Relaxed surfaces of PtCuS2 (Pmmm)

Miller indices refer to the conventional cell with roughly a = 3.4 Å, b = 3.5 Å, c = 6.2 Å. A slab's termination, or an adsorbate's site, needn't be the most stable one. Unless it was free, the lattice is the bulk crystal's, which may come from another functional.

A (011) slab with H added as an adsorbate (6 Cu, 1 H, 6 Pt and 12 S atoms), relaxed in RPBE with the first 14 atoms held:
25
Lattice="-7.1088 0 0 -3.5544 -7.1063 0 0 0 21.9535" pbc="T T F"
S -7.109 -1.39 5.915
S -3.554 -1.39 5.915
Cu -5.332 -2.708 6.631
Cu -1.777 -2.708 6.631
Pt -7.109 -6.398 6.786
Pt -3.554 -6.398 6.786
S -7.109 -4.098 7.349
S -3.554 -4.098 7.349
S -7.109 -6.617 9.039
S -3.554 -6.617 9.039
Pt -7.109 -4.406 9.727
Pt -3.554 -4.406 9.727
Cu -5.332 -0.853 9.727
Cu -1.777 -0.853 9.727
S -7.111 -2.183 10.425
S -3.553 -2.166 10.386
S -6.999 -4.763 12.082
S -3.578 -4.734 12.078
Pt -6.721 -2.484 12.646
Cu -5.289 -6.24 12.679
Cu -8.842 -6.055 12.783
Pt -3.815 -2.496 12.81
S -7.006 -0.361 13.41
S -3.565 -0.311 13.506
H -3.959 -2.888 14.329

A (011) slab with H added as an adsorbate (6 Cu, 1 H, 6 Pt and 12 S atoms), relaxed in RPBE with the first 14 atoms held:
25
Lattice="-7.1088 0 0 -3.5544 -7.1063 0 0 0 21.9535" pbc="T T F"
S -7.109 -1.39 5.915
S -3.554 -1.39 5.915
Cu -5.332 -2.708 6.631
Cu -1.777 -2.708 6.631
Pt -7.109 -6.398 6.786
Pt -3.554 -6.398 6.786
S -7.109 -4.098 7.349
S -3.554 -4.098 7.349
S -7.109 -6.617 9.039
S -3.554 -6.617 9.039
Pt -7.109 -4.406 9.727
Pt -3.554 -4.406 9.727
Cu -5.332 -0.853 9.727
Cu -1.777 -0.853 9.727
S -7.106 -2.191 10.397
S -3.557 -2.191 10.397
S -7.119 -4.71 12.114
S -3.544 -4.71 12.114
Pt -7.169 -2.378 12.729
Pt -3.494 -2.378 12.729
Cu -8.886 -6.111 12.856
Cu -5.332 -6.075 12.896
H -1.777 -2.45 12.926
S -7.113 -0.279 13.651
S -3.551 -0.279 13.651

A (011) slab (6 Cu, 6 Pt and 12 S atoms), relaxed in RPBE with the first 14 atoms held:
24
Lattice="-7.1088 0 0 -3.5544 -7.1063 0 0 0 21.9535" pbc="T T F"
S -7.109 -1.39 5.915
S -3.554 -1.39 5.915
Cu -5.332 -2.708 6.631
Cu -1.777 -2.708 6.631
Pt -7.109 -6.398 6.786
Pt -3.554 -6.398 6.786
S -7.109 -4.098 7.349
S -3.554 -4.098 7.349
S -7.109 -6.617 9.039
S -3.554 -6.617 9.039
Pt -7.109 -4.406 9.727
Pt -3.554 -4.406 9.727
Cu -5.332 -0.853 9.727
Cu -1.777 -0.853 9.727
S -7.104 -2.193 10.414
S -3.557 -2.194 10.414
S -7.073 -4.722 12.103
S -3.609 -4.723 12.103
Pt -6.907 -2.424 12.666
Pt -3.768 -2.424 12.665
Cu -5.341 -6.178 12.789
Cu -8.895 -6.049 12.844
S -7.074 -0.327 13.529
S -3.611 -0.327 13.528

A (011) slab with S added as an adsorbate (6 Cu, 6 Pt and 13 S atoms), relaxed in RPBE with the first 14 atoms held:
25
Lattice="-7.1088 0 0 -3.5544 -7.1063 0 0 0 21.9535" pbc="T T F"
S -7.109 -1.39 5.915
S -3.554 -1.39 5.915
Cu -5.332 -2.708 6.631
Cu -1.777 -2.708 6.631
Pt -7.109 -6.398 6.786
Pt -3.554 -6.398 6.786
S -7.109 -4.098 7.349
S -3.554 -4.098 7.349
S -7.109 -6.617 9.039
S -3.554 -6.617 9.039
Pt -7.109 -4.406 9.727
Pt -3.554 -4.406 9.727
Cu -5.332 -0.853 9.727
Cu -1.777 -0.853 9.727
S -7.058 -2.171 10.441
S -3.606 -2.171 10.441
S -7.168 -4.74 12.062
S -3.495 -4.74 12.062
Cu -8.886 -6.191 12.686
Cu -5.332 -6.031 12.756
Pt -7.452 -2.457 12.753
Pt -3.211 -2.457 12.753
S -7.155 -0.284 13.458
S -3.508 -0.284 13.458
S -1.777 -3.052 14.499

A (011) slab with S added as an adsorbate (6 Cu, 6 Pt and 13 S atoms), relaxed in RPBE with the first 14 atoms held:
25
Lattice="-7.1088 0 0 -3.5544 -7.1063 0 0 0 21.9535" pbc="T T F"
S -7.109 -1.39 5.915
S -3.554 -1.39 5.915
Cu -5.332 -2.708 6.631
Cu -1.777 -2.708 6.631
Pt -7.109 -6.398 6.786
Pt -3.554 -6.398 6.786
S -7.109 -4.098 7.349
S -3.554 -4.098 7.349
S -7.109 -6.617 9.039
S -3.554 -6.617 9.039
Pt -7.109 -4.406 9.727
Pt -3.554 -4.406 9.727
Cu -5.332 -0.853 9.727
Cu -1.777 -0.853 9.727
S -7.111 -2.181 10.363
S -3.555 -2.19 10.442
S -3.551 -4.825 12.092
S -7.103 -4.631 12.078
Pt -3.556 -2.508 12.671
Pt -7.103 -2.345 12.673
Cu -8.803 -6.073 12.82
Cu -5.404 -6.074 12.822
S -3.549 -0.374 13.484
S -7.102 -0.219 13.728
S -7.099 -1.875 14.968
